Relaxed structures from a DFT study of these cases:
- diethylzinc adsorbed on amorphous Al2O3 with 7.2 OH per nm²
- the reaction O-H* + ZnEt2 → O-ZnEt* + C2H6 (ZnEt2 = diethylzinc) on amorphous Al2O3 with 7.2 OH per nm²
- the reaction ZnEt2 → ZnEt* + Et* (ZnEt2 = diethylzinc) on amorphous Al2O3 with 7.2 OH per nm²

They can include metastable forms and reference structures, such as a clean host or a free molecule. Learned potentials proposed many of the starting structures, and made any amorphous part.

A slab (Al36C4H24O61Zn), relaxed in r2SCAN+rVV10 with the first 52 atoms held:
126
Lattice="10.3634 0 0 -0.0736 10.699 0 0 0 35" pbc="T T F"
H 0.559 4.656 6
H 9.607 0.713 6.198
H 5.632 10.403 6.731
O 0.467 5.129 6.828
O 9.748 10.666 6.761
H 9.216 6.821 7.071
O 5.081 10.394 7.52
H 5.85 3.325 7.611
H 1.074 0.032 7.696
O 8.667 6.339 7.703
O 9.895 2.857 7.856
O 7.309 9.059 7.923
O 7.394 1.112 8.008
O 5.21 2.731 8.013
O 2.407 3.369 8.13
Al 9.449 4.684 8.081
Al 1.776 5.05 8.104
O 2.843 6.349 8.106
Al 8.641 10.293 8.097
O 1.708 0.529 8.281
Al 1.059 2.227 8.485
Al 5.694 1.061 8.626
O 7.882 4.029 8.639
O 9.609 8.793 8.656
Al 8.473 2.212 8.85
Al 5.698 9.097 8.78
Al 8.071 7.672 8.858
O 3.776 9.044 9.201
Al 3.864 3.176 9.336
O 0.419 4.942 9.326
O 9.387 0.712 9.424
Al 3.141 7.388 9.432
O 4.031 1.361 9.509
O 6.329 7.542 9.528
Al 2.936 10.63 9.5
O 5.972 10.427 9.972
Al 6.879 4.149 10.114
O 0.801 2.328 10.245
O 5.134 4.168 10.174
Al 10.305 8.272 10.16
O 1.593 7.613 10.329
O 9.011 7.104 10.36
O 7.605 2.534 10.503
O 2.728 4.054 10.619
Al 0.226 0.58 10.739
O 4.096 6.629 10.674
Al 0.954 4.024 10.782
O 1.936 10.629 10.955
O 7.274 5.504 11.122
Al 5.875 6.843 11.183
O 9.971 9.604 11.252
Al 4.009 4.947 11.604
Al 5.883 10.122 11.642
Al 8.893 5.929 11.703
O 10.063 4.55 11.954
Al 8.012 1.813 12.089
Al 1.992 7.276 12.08
O 9.732 1.308 12.217
O 6.367 8.453 12.195
O 4.386 10.546 12.501
O 6.884 0.55 12.579
O 2.472 5.65 12.565
O 5.237 5.968 12.615
O 0.28 7.431 12.67
Al 2.551 10.391 12.689
O 4.494 3.595 12.799
Al 10.1 9.135 12.899
O 2.75 8.527 13.065
O 7.621 3.117 13.179
O 2.299 1.436 13.301
O 8.618 5.928 13.508
O 0.892 10.23 13.527
Al 0.387 1.215 13.729
Al 3.511 2.542 13.796
Al 6.016 3.345 13.792
Al 9.685 4.346 13.824
Al 7.073 8.519 13.875
Al 5.356 0.225 14.048
O 8.822 8.618 13.955
Al 2.247 5.403 14.301
Al 5.138 6.151 14.317
O 0.212 2.887 14.368
O 5.073 1.911 14.484
O 0.544 5.516 14.548
Al 9.954 7.049 14.458
H 1.592 3.337 14.769
O 2.562 3.713 14.768
O 6.491 7.154 14.796
O 6.632 10 14.796
O 6.035 4.722 14.923
O 3.499 6.547 14.869
Al 2.86 8.338 14.944
O 3.883 9.986 14.899
O 9.471 0.837 15.009
Al 7.643 5.64 15.094
O 0.998 8.035 15.181
O 8.634 4.16 15.358
Al 8.043 10.653 15.706
Al 9.246 2.523 15.772
O 8.844 6.766 15.931
H 3.857 10.128 15.863
H 0.889 8.264 16.113
H 2.691 1.127 16.192
O 7.655 1.596 16.341
H 8.559 7.61 16.344
O 3.046 8.559 16.694
O 8.407 9.385 16.834
H 6.91 1.872 16.878
H 4.863 2.113 17.114
H 2.429 5.57 17.218
C 2.818 1.381 17.256
O 10.197 2.697 17.254
H 3.039 7.799 17.277
H 4.792 0.368 17.434
H 10.277 5.565 17.517
C 4.303 1.333 17.641
Zn 1.979 3.119 17.574
H 8.919 9.58 17.62
H 2.274 0.594 17.79
H 9.869 3.436 17.778
C 1.961 5.026 18.053
C 0.598 5.648 18.363
H 0.659 6.718 18.608
H 4.435 1.511 18.711
H 2.644 5.18 18.897
H 0.125 5.169 19.227

A slab (Al36C4H24O61Zn), relaxed in r2SCAN+rVV10 with the first 52 atoms held:
126
Lattice="10.3634 0 0 -0.0736 10.699 0 0 0 35" pbc="T T F"
H 0.559 4.656 6
H 9.607 0.713 6.198
H 5.632 10.403 6.731
O 0.467 5.129 6.828
O 9.748 10.666 6.761
H 9.216 6.821 7.071
O 5.081 10.394 7.52
H 5.85 3.325 7.611
H 1.074 0.032 7.696
O 8.667 6.339 7.703
O 9.895 2.857 7.856
O 7.309 9.059 7.923
O 7.394 1.112 8.008
O 5.21 2.731 8.013
O 2.407 3.369 8.13
Al 9.449 4.684 8.081
Al 1.776 5.05 8.104
O 2.843 6.349 8.106
Al 8.641 10.293 8.097
O 1.708 0.529 8.281
Al 1.059 2.227 8.485
Al 5.694 1.061 8.626
O 7.882 4.029 8.639
O 9.609 8.793 8.656
Al 8.473 2.212 8.85
Al 5.698 9.097 8.78
Al 8.071 7.672 8.858
O 3.776 9.044 9.201
Al 3.864 3.176 9.336
O 0.419 4.942 9.326
O 9.387 0.712 9.424
Al 3.141 7.388 9.432
O 4.031 1.361 9.509
O 6.329 7.542 9.528
Al 2.936 10.63 9.5
O 5.972 10.427 9.972
Al 6.879 4.149 10.114
O 0.801 2.328 10.245
O 5.134 4.168 10.174
Al 10.305 8.272 10.16
O 1.593 7.613 10.329
O 9.011 7.104 10.36
O 7.605 2.534 10.503
O 2.728 4.054 10.619
Al 0.226 0.58 10.739
O 4.096 6.629 10.674
Al 0.954 4.024 10.782
O 1.936 10.629 10.955
O 7.274 5.504 11.122
Al 5.875 6.843 11.183
O 9.971 9.604 11.252
Al 4.009 4.947 11.604
Al 5.893 10.123 11.643
Al 8.891 5.937 11.698
O 10.045 4.543 11.945
Al 8.023 1.815 12.083
Al 1.989 7.262 12.084
O 9.749 1.321 12.222
O 6.374 8.45 12.195
O 4.395 10.535 12.502
O 6.903 0.551 12.57
O 2.47 5.642 12.571
O 5.237 5.965 12.616
O 0.263 7.415 12.66
Al 2.56 10.386 12.69
O 4.506 3.569 12.773
Al 10.096 9.117 12.895
O 2.737 8.527 13.061
O 7.649 3.125 13.18
O 2.31 1.422 13.331
O 8.599 5.926 13.505
O 0.885 10.213 13.531
Al 0.414 1.191 13.717
Al 3.497 2.581 13.843
Al 6.017 3.338 13.767
Al 9.644 4.356 13.794
Al 7.065 8.51 13.876
O 8.817 8.619 13.963
Al 5.344 0.225 14.054
O 0.281 2.91 14.329
Al 2.253 5.358 14.321
Al 5.124 6.14 14.32
O 5.089 1.911 14.482
O 0.528 5.496 14.521
Al 9.955 7.032 14.46
H 1.218 3.254 14.636
O 2.61 3.733 14.803
O 6.482 7.147 14.801
O 6.637 10.004 14.789
O 6.042 4.713 14.91
O 3.491 6.561 14.863
Al 2.853 8.326 14.941
O 3.891 9.972 14.903
O 9.458 0.906 14.984
Al 7.63 5.635 15.091
O 0.985 8.022 15.174
O 8.638 4.137 15.346
Al 8.062 10.646 15.676
Al 9.189 2.52 15.844
O 8.841 6.741 15.932
H 3.858 10.1 15.869
H 0.861 8.297 16.092
H 2.853 1.174 16.2
H 8.568 7.588 16.346
O 7.662 1.557 16.402
O 3.015 8.584 16.692
O 8.485 9.383 16.788
H 6.869 1.804 16.885
H 2.182 5.783 17.039
H 5.001 2.289 17.085
C 2.975 1.514 17.238
O 10.26 2.674 17.219
H 2.98 7.833 17.286
H 4.963 0.545 17.438
Zn 2.126 3.269 17.387
C 4.458 1.507 17.628
H 8.887 9.599 17.63
H 10.138 5.468 17.658
H 2.435 0.774 17.836
H 10 3.384 17.814
C 1.92 5.156 17.902
C 0.545 5.581 18.425
H 4.582 1.711 18.695
H 2.687 5.383 18.653
H 0.511 6.633 18.738
H 0.246 4.995 19.301

A slab (Al36C4H24O61Zn), relaxed in r2SCAN+rVV10 with the first 52 atoms held:
126
Lattice="10.3634 0 0 -0.0736 10.699 0 0 0 35" pbc="T T F"
H 0.559 4.656 6
H 9.607 0.713 6.198
H 5.632 10.403 6.731
O 0.467 5.129 6.828
O 9.748 10.666 6.761
H 9.216 6.821 7.071
O 5.081 10.394 7.52
H 5.85 3.325 7.611
H 1.074 0.032 7.696
O 8.667 6.339 7.703
O 9.895 2.857 7.856
O 7.309 9.059 7.923
O 7.394 1.112 8.008
O 5.21 2.731 8.013
O 2.407 3.369 8.13
Al 9.449 4.684 8.081
Al 1.776 5.05 8.104
O 2.843 6.349 8.106
Al 8.641 10.293 8.097
O 1.708 0.529 8.281
Al 1.059 2.227 8.485
Al 5.694 1.061 8.626
O 7.882 4.029 8.639
O 9.609 8.793 8.656
Al 8.473 2.212 8.85
Al 5.698 9.097 8.78
Al 8.071 7.672 8.858
O 3.776 9.044 9.201
Al 3.864 3.176 9.336
O 0.419 4.942 9.326
O 9.387 0.712 9.424
Al 3.141 7.388 9.432
O 4.031 1.361 9.509
O 6.329 7.542 9.528
Al 2.936 10.63 9.5
O 5.972 10.427 9.972
Al 6.879 4.149 10.114
O 0.801 2.328 10.245
O 5.134 4.168 10.174
Al 10.305 8.272 10.16
O 1.593 7.613 10.329
O 9.011 7.104 10.36
O 7.605 2.534 10.503
O 2.728 4.054 10.619
Al 0.226 0.58 10.739
O 4.096 6.629 10.674
Al 0.954 4.024 10.782
O 1.936 10.629 10.955
O 7.274 5.504 11.122
Al 5.875 6.843 11.183
O 9.971 9.604 11.252
Al 4.009 4.947 11.604
Al 5.895 10.124 11.643
Al 8.891 5.938 11.699
O 10.041 4.542 11.94
Al 8.024 1.816 12.083
Al 1.985 7.261 12.085
O 9.749 1.324 12.212
O 6.376 8.449 12.196
O 4.395 10.53 12.502
O 6.902 0.555 12.571
O 2.472 5.643 12.573
O 5.238 5.966 12.619
O 0.254 7.415 12.657
Al 2.559 10.386 12.69
O 4.51 3.568 12.771
Al 10.092 9.118 12.898
O 2.733 8.527 13.062
O 7.656 3.128 13.182
O 2.313 1.423 13.329
O 8.596 5.92 13.509
O 0.884 10.215 13.527
Al 0.411 1.192 13.704
Al 3.499 2.584 13.841
Al 6.02 3.339 13.765
Al 9.641 4.348 13.788
Al 7.06 8.505 13.879
O 8.813 8.629 13.974
Al 5.335 0.227 14.053
O 0.285 2.908 14.31
Al 2.256 5.36 14.325
Al 5.127 6.14 14.324
O 5.091 1.914 14.484
O 0.529 5.491 14.503
Al 9.956 7.023 14.458
H 1.213 3.249 14.628
O 2.618 3.736 14.808
O 6.486 7.143 14.81
O 6.621 10.001 14.788
O 9.431 0.901 14.938
O 6.049 4.709 14.913
O 3.493 6.567 14.864
Al 2.846 8.33 14.943
O 3.871 9.995 14.904
Al 7.639 5.624 15.103
O 0.976 8.027 15.168
O 8.655 4.122 15.359
Al 8.066 10.628 15.653
Al 9.195 2.505 15.845
O 8.854 6.729 15.933
H 3.832 10.12 15.87
H 0.819 8.341 16.068
H 8.589 7.578 16.345
H 2.85 1.302 16.364
O 7.693 1.523 16.443
O 3.011 8.605 16.687
H 1.721 5.951 16.838
O 8.554 9.379 16.762
H 6.896 1.788 16.913
H 5.012 2.514 17.054
O 10.342 2.591 17.161
H 2.882 7.866 17.284
C 3.006 1.728 17.367
Zn 2.112 3.48 17.379
H 5.008 0.802 17.541
H 0.178 1.764 17.605
C 4.507 1.774 17.685
H 8.498 9.514 17.708
C 1.774 5.371 17.767
H 2.525 1.013 18.045
H 9.981 5.258 18.018
H 2.641 5.771 18.312
C 0.489 5.62 18.564
H 4.679 2.063 18.725
H 0.323 6.684 18.776
H 0.506 5.101 19.526

A slab (Al36C4H24O61Zn), relaxed in r2SCAN+rVV10 with the first 52 atoms held:
126
Lattice="10.3634 0 0 -0.0736 10.699 0 0 0 35" pbc="T T F"
H 0.559 4.656 6
H 9.607 0.713 6.198
H 5.632 10.403 6.731
O 0.467 5.129 6.828
O 9.748 10.666 6.761
H 9.216 6.821 7.071
O 5.081 10.394 7.52
H 5.85 3.325 7.611
H 1.074 0.032 7.696
O 8.667 6.339 7.703
O 9.895 2.857 7.856
O 7.309 9.059 7.923
O 7.394 1.112 8.008
O 5.21 2.731 8.013
O 2.407 3.369 8.13
Al 9.449 4.684 8.081
Al 1.776 5.05 8.104
O 2.843 6.349 8.106
Al 8.641 10.293 8.097
O 1.708 0.529 8.281
Al 1.059 2.227 8.485
Al 5.694 1.061 8.626
O 7.882 4.029 8.639
O 9.609 8.793 8.656
Al 8.473 2.212 8.85
Al 5.698 9.097 8.78
Al 8.071 7.672 8.858
O 3.776 9.044 9.201
Al 3.864 3.176 9.336
O 0.419 4.942 9.326
O 9.387 0.712 9.424
Al 3.141 7.388 9.432
O 4.031 1.361 9.509
O 6.329 7.542 9.528
Al 2.936 10.63 9.5
O 5.972 10.427 9.972
Al 6.879 4.149 10.114
O 0.801 2.328 10.245
O 5.134 4.168 10.174
Al 10.305 8.272 10.16
O 1.593 7.613 10.329
O 9.011 7.104 10.36
O 7.605 2.534 10.503
O 2.728 4.054 10.619
Al 0.226 0.58 10.739
O 4.096 6.629 10.674
Al 0.954 4.024 10.782
O 1.936 10.629 10.955
O 7.274 5.504 11.122
Al 5.875 6.843 11.183
O 9.971 9.604 11.252
Al 4.009 4.947 11.604
Al 5.894 10.123 11.643
Al 8.891 5.937 11.698
O 10.045 4.543 11.945
Al 8.023 1.815 12.083
Al 1.988 7.263 12.084
O 9.749 1.322 12.222
O 6.375 8.449 12.194
O 4.396 10.535 12.501
O 6.904 0.551 12.569
O 2.47 5.642 12.57
O 5.238 5.966 12.616
O 0.263 7.417 12.662
Al 2.56 10.386 12.691
O 4.506 3.569 12.773
Al 10.096 9.119 12.896
O 2.739 8.527 13.06
O 7.649 3.125 13.179
O 2.31 1.423 13.33
O 8.6 5.927 13.505
O 0.886 10.213 13.53
Al 0.414 1.191 13.716
Al 3.497 2.581 13.843
Al 6.017 3.339 13.766
Al 9.645 4.357 13.794
Al 7.065 8.511 13.877
O 8.817 8.623 13.967
Al 5.342 0.226 14.053
O 0.281 2.91 14.33
Al 2.254 5.358 14.32
Al 5.125 6.141 14.32
O 5.09 1.913 14.482
O 0.53 5.497 14.52
Al 9.958 7.033 14.461
H 1.216 3.253 14.637
O 2.611 3.734 14.804
O 6.483 7.147 14.801
O 6.633 10.004 14.788
O 6.042 4.713 14.911
O 3.492 6.561 14.862
Al 2.855 8.326 14.94
O 3.884 9.98 14.899
O 9.456 0.904 14.979
Al 7.631 5.635 15.091
O 0.987 8.025 15.177
O 8.638 4.135 15.345
Al 8.062 10.642 15.672
Al 9.189 2.518 15.842
O 8.844 6.739 15.932
H 3.851 10.107 15.866
H 0.854 8.316 16.089
H 2.859 1.186 16.21
H 8.572 7.585 16.348
O 7.663 1.551 16.404
O 3.031 8.582 16.688
O 8.489 9.379 16.785
H 6.862 1.802 16.872
H 2.1 5.807 17.013
H 5.005 2.322 17.076
C 2.984 1.538 17.244
O 10.262 2.667 17.216
H 2.99 7.831 17.282
H 4.976 0.579 17.441
Zn 2.124 3.289 17.378
C 4.469 1.541 17.628
H 10.097 5.446 17.719
H 8.815 9.599 17.658
H 9.994 3.359 17.828
H 2.45 0.801 17.852
C 1.892 5.175 17.886
C 0.527 5.566 18.462
H 2.681 5.424 18.607
H 4.597 1.753 18.692
H 0.483 6.613 18.786
H 0.269 4.965 19.341

A slab (Al36C4H24O61Zn), relaxed in r2SCAN+rVV10 with the first 52 atoms held:
126
Lattice="10.3634 0 0 -0.0736 10.699 0 0 0 35" pbc="T T F"
H 0.559 4.656 6
H 9.607 0.713 6.198
H 5.632 10.403 6.731
O 0.467 5.129 6.828
O 9.748 10.666 6.761
H 9.216 6.821 7.071
O 5.081 10.394 7.52
H 5.85 3.325 7.611
H 1.074 0.032 7.696
O 8.667 6.339 7.703
O 9.895 2.857 7.856
O 7.309 9.059 7.923
O 7.394 1.112 8.008
O 5.21 2.731 8.013
O 2.407 3.369 8.13
Al 9.449 4.684 8.081
Al 1.776 5.05 8.104
O 2.843 6.349 8.106
Al 8.641 10.293 8.097
O 1.708 0.529 8.281
Al 1.059 2.227 8.485
Al 5.694 1.061 8.626
O 7.882 4.029 8.639
O 9.609 8.793 8.656
Al 8.473 2.212 8.85
Al 5.698 9.097 8.78
Al 8.071 7.672 8.858
O 3.776 9.044 9.201
Al 3.864 3.176 9.336
O 0.419 4.942 9.326
O 9.387 0.712 9.424
Al 3.141 7.388 9.432
O 4.031 1.361 9.509
O 6.329 7.542 9.528
Al 2.936 10.63 9.5
O 5.972 10.427 9.972
Al 6.879 4.149 10.114
O 0.801 2.328 10.245
O 5.134 4.168 10.174
Al 10.305 8.272 10.16
O 1.593 7.613 10.329
O 9.011 7.104 10.36
O 7.605 2.534 10.503
O 2.728 4.054 10.619
Al 0.226 0.58 10.739
O 4.096 6.629 10.674
Al 0.954 4.024 10.782
O 1.936 10.629 10.955
O 7.274 5.504 11.122
Al 5.875 6.843 11.183
O 9.971 9.604 11.252
Al 4.009 4.947 11.604
Al 5.885 10.121 11.639
Al 8.894 5.929 11.704
O 10.063 4.548 11.956
Al 8.011 1.814 12.089
Al 1.99 7.276 12.078
O 9.731 1.311 12.213
O 6.367 8.449 12.191
O 4.386 10.547 12.488
O 6.884 0.549 12.579
O 2.472 5.65 12.566
O 5.237 5.969 12.617
O 0.278 7.432 12.669
Al 2.553 10.396 12.694
O 4.484 3.602 12.808
Al 10.1 9.137 12.901
O 2.75 8.527 13.062
O 7.615 3.116 13.18
O 2.293 1.449 13.298
O 8.619 5.928 13.51
O 0.893 10.234 13.528
Al 0.382 1.218 13.727
Al 3.503 2.55 13.805
Al 6.012 3.346 13.793
Al 9.69 4.344 13.828
Al 7.069 8.511 13.868
Al 5.346 0.229 14.037
O 8.818 8.617 13.956
Al 2.25 5.407 14.3
Al 5.138 6.151 14.32
O 0.199 2.881 14.381
O 5.067 1.914 14.482
O 0.547 5.516 14.54
Al 9.952 7.047 14.456
H 1.622 3.348 14.844
O 2.575 3.725 14.805
O 6.496 7.149 14.798
O 6.607 9.985 14.785
O 6.033 4.722 14.927
O 3.499 6.554 14.871
Al 2.856 8.349 14.937
O 3.838 10.026 14.871
O 9.447 0.823 14.987
Al 7.645 5.638 15.097
O 0.994 8.037 15.176
O 8.632 4.159 15.36
Al 9.216 2.507 15.748
Al 8.02 10.645 15.686
H 3.761 10.219 15.823
O 8.855 6.758 15.94
H 0.866 8.298 16.097
H 2.72 1.288 16.159
O 7.608 1.592 16.29
H 8.562 7.603 16.346
O 3.056 8.598 16.677
H 6.84 1.873 16.792
O 8.39 9.39 16.828
H 4.942 0.557 17.24
H 4.787 2.325 17.22
H 0.776 5.641 17.189
C 2.852 1.319 17.25
O 10.126 2.597 17.263
H 2.948 7.866 17.284
H 2.52 5.768 17.397
H 2.44 0.37 17.61
C 4.342 1.403 17.612
H 8.878 9.603 17.624
H 9.783 3.281 17.845
C 1.568 5.713 17.94
Zn 1.822 2.824 17.951
H 1.432 6.675 18.455
H 4.48 1.414 18.696
C 1.558 4.519 18.904
H 0.61 4.507 19.458
H 2.333 4.655 19.664

A slab (Al36C4H24O61Zn), relaxed in r2SCAN+rVV10 with the first 52 atoms held:
126
Lattice="10.3634 0 0 -0.0736 10.699 0 0 0 35" pbc="T T F"
H 0.559 4.656 6
H 9.607 0.713 6.198
H 5.632 10.403 6.731
O 0.467 5.129 6.828
O 9.748 10.666 6.761
H 9.216 6.821 7.071
O 5.081 10.394 7.52
H 5.85 3.325 7.611
H 1.074 0.032 7.696
O 8.667 6.339 7.703
O 9.895 2.857 7.856
O 7.309 9.059 7.923
O 7.394 1.112 8.008
O 5.21 2.731 8.013
O 2.407 3.369 8.13
Al 9.449 4.684 8.081
Al 1.776 5.05 8.104
O 2.843 6.349 8.106
Al 8.641 10.293 8.097
O 1.708 0.529 8.281
Al 1.059 2.227 8.485
Al 5.694 1.061 8.626
O 7.882 4.029 8.639
O 9.609 8.793 8.656
Al 8.473 2.212 8.85
Al 5.698 9.097 8.78
Al 8.071 7.672 8.858
O 3.776 9.044 9.201
Al 3.864 3.176 9.336
O 0.419 4.942 9.326
O 9.387 0.712 9.424
Al 3.141 7.388 9.432
O 4.031 1.361 9.509
O 6.329 7.542 9.528
Al 2.936 10.63 9.5
O 5.972 10.427 9.972
Al 6.879 4.149 10.114
O 0.801 2.328 10.245
O 5.134 4.168 10.174
Al 10.305 8.272 10.16
O 1.593 7.613 10.329
O 9.011 7.104 10.36
O 7.605 2.534 10.503
O 2.728 4.054 10.619
Al 0.226 0.58 10.739
O 4.096 6.629 10.674
Al 0.954 4.024 10.782
O 1.936 10.629 10.955
O 7.274 5.504 11.122
Al 5.875 6.843 11.183
O 9.971 9.604 11.252
Al 4.009 4.947 11.604
Al 5.892 10.123 11.642
Al 8.888 5.938 11.696
O 10.046 4.549 11.945
Al 8.018 1.813 12.085
Al 1.993 7.263 12.084
O 9.745 1.318 12.227
O 6.373 8.451 12.195
O 4.396 10.542 12.498
O 6.904 0.544 12.575
O 2.467 5.638 12.566
O 5.239 5.964 12.613
O 0.276 7.429 12.672
Al 2.56 10.389 12.696
O 4.504 3.568 12.78
Al 10.097 9.127 12.895
O 2.749 8.526 13.057
O 7.631 3.115 13.18
O 2.303 1.43 13.316
O 8.608 5.946 13.5
O 0.886 10.218 13.536
Al 0.414 1.198 13.723
Al 3.49 2.579 13.841
Al 6.01 3.338 13.78
Al 9.658 4.377 13.791
Al 7.069 8.521 13.875
O 8.82 8.632 13.965
Al 5.337 0.231 14.053
O 0.277 2.921 14.325
Al 2.259 5.35 14.316
Al 5.13 6.141 14.316
O 5.075 1.913 14.505
O 0.538 5.508 14.527
Al 9.97 7.049 14.466
H 1.222 3.257 14.636
O 2.598 3.722 14.805
O 3.495 6.546 14.85
O 6.485 7.155 14.795
O 6.627 10.008 14.798
O 6.046 4.72 14.911
Al 2.872 8.319 14.931
O 3.852 10.003 14.884
O 9.461 0.921 15.007
Al 7.633 5.653 15.081
O 1.007 8.034 15.19
O 8.631 4.158 15.318
Al 8.055 10.655 15.68
Al 9.166 2.548 15.831
H 3.775 10.176 15.84
O 8.854 6.75 15.938
H 2.044 0.745 16.074
H 0.92 8.24 16.131
H 8.57 7.597 16.345
O 7.638 1.583 16.373
O 3.098 8.507 16.678
O 8.466 9.406 16.808
H 6.908 1.844 16.935
C 2.275 1.019 17.115
O 10.149 2.859 17.247
H 4.282 5.15 17.225
H 1.756 5.463 17.233
H 3.186 7.716 17.211
H 3.322 0.728 17.276
Zn 2.033 2.944 17.376
H 9.099 9.6 17.502
H 9.997 3.752 17.572
H 0.329 0.492 17.93
H 1.412 9.828 17.894
C 2.253 4.802 17.96
C 1.377 0.207 18.056
C 3.71 5.236 18.154
H 3.818 6.27 18.511
H 4.216 4.609 18.893
H 1.703 4.952 18.898
H 1.621 0.398 19.105

A slab (Al36H14O61), relaxed in r2SCAN+rVV10 with the first 52 atoms held:
111
Lattice="10.3634 0 0 -0.0736 10.699 0 0 0 35" pbc="T T F"
H 0.559 4.656 6
H 9.607 0.713 6.198
H 5.632 10.403 6.731
O 0.467 5.129 6.828
O 9.748 10.666 6.761
H 9.216 6.821 7.071
O 5.081 10.394 7.52
H 5.85 3.325 7.611
H 1.074 0.032 7.696
O 8.667 6.339 7.703
O 9.895 2.857 7.856
O 7.309 9.059 7.923
O 7.394 1.112 8.008
O 5.21 2.731 8.013
O 2.407 3.369 8.13
Al 9.449 4.684 8.081
Al 1.776 5.05 8.104
O 2.843 6.349 8.106
Al 8.641 10.293 8.097
O 1.708 0.529 8.281
Al 1.059 2.227 8.485
Al 5.694 1.061 8.626
O 7.882 4.029 8.639
O 9.609 8.793 8.656
Al 8.473 2.212 8.85
Al 5.698 9.097 8.78
Al 8.071 7.672 8.858
O 3.776 9.044 9.201
Al 3.864 3.176 9.336
O 0.419 4.942 9.326
O 9.387 0.712 9.424
Al 3.141 7.388 9.432
O 4.031 1.361 9.509
O 6.329 7.542 9.528
Al 2.936 10.63 9.5
O 5.972 10.427 9.972
Al 6.879 4.149 10.114
O 0.801 2.328 10.245
O 5.134 4.168 10.174
Al 10.305 8.272 10.16
O 1.593 7.613 10.329
O 9.011 7.104 10.36
O 7.605 2.534 10.503
O 2.728 4.054 10.619
Al 0.226 0.58 10.739
O 4.096 6.629 10.674
Al 0.954 4.024 10.782
O 1.936 10.629 10.955
O 7.274 5.504 11.122
Al 5.875 6.843 11.183
O 9.971 9.604 11.252
Al 4.009 4.947 11.604
Al 5.888 10.121 11.641
Al 8.892 5.933 11.701
O 10.054 4.546 11.951
Al 8.015 1.819 12.087
Al 1.987 7.266 12.084
O 9.743 1.326 12.216
O 6.375 8.449 12.192
O 4.389 10.534 12.498
O 6.888 0.556 12.575
O 2.479 5.65 12.572
O 5.235 5.972 12.622
O 0.264 7.423 12.662
Al 2.555 10.394 12.686
O 4.518 3.566 12.765
Al 10.094 9.124 12.898
O 2.734 8.533 13.063
O 7.634 3.125 13.177
O 2.313 1.424 13.325
O 8.61 5.928 13.511
O 0.881 10.224 13.53
Al 0.407 1.206 13.71
Al 3.496 2.589 13.829
Al 6.015 3.336 13.779
Al 9.675 4.361 13.81
Al 7.063 8.505 13.874
Al 5.349 0.236 14.038
O 8.815 8.626 13.969
O 0.306 2.916 14.336
Al 2.267 5.354 14.318
Al 5.128 6.142 14.327
O 5.076 1.913 14.499
O 0.547 5.513 14.526
Al 9.958 7.037 14.461
H 1.246 3.254 14.665
O 2.627 3.736 14.793
O 6.489 7.145 14.808
O 6.625 9.997 14.781
O 6.046 4.715 14.918
O 3.492 6.57 14.882
Al 2.845 8.335 14.933
O 3.896 9.982 14.906
O 9.436 0.913 14.955
Al 7.644 5.624 15.096
O 0.982 8.044 15.173
O 8.655 4.132 15.342
Al 8.051 10.653 15.649
Al 9.192 2.521 15.87
O 8.854 6.739 15.939
H 3.91 10.042 15.878
H 0.831 8.357 16.074
O 7.617 1.562 16.348
H 8.567 7.582 16.345
O 2.999 8.627 16.693
O 8.487 9.409 16.782
H 6.909 1.821 16.937
O 10.158 2.649 17.278
H 3.029 7.882 17.292
H 0.325 1.933 17.621
H 8.768 9.628 17.67
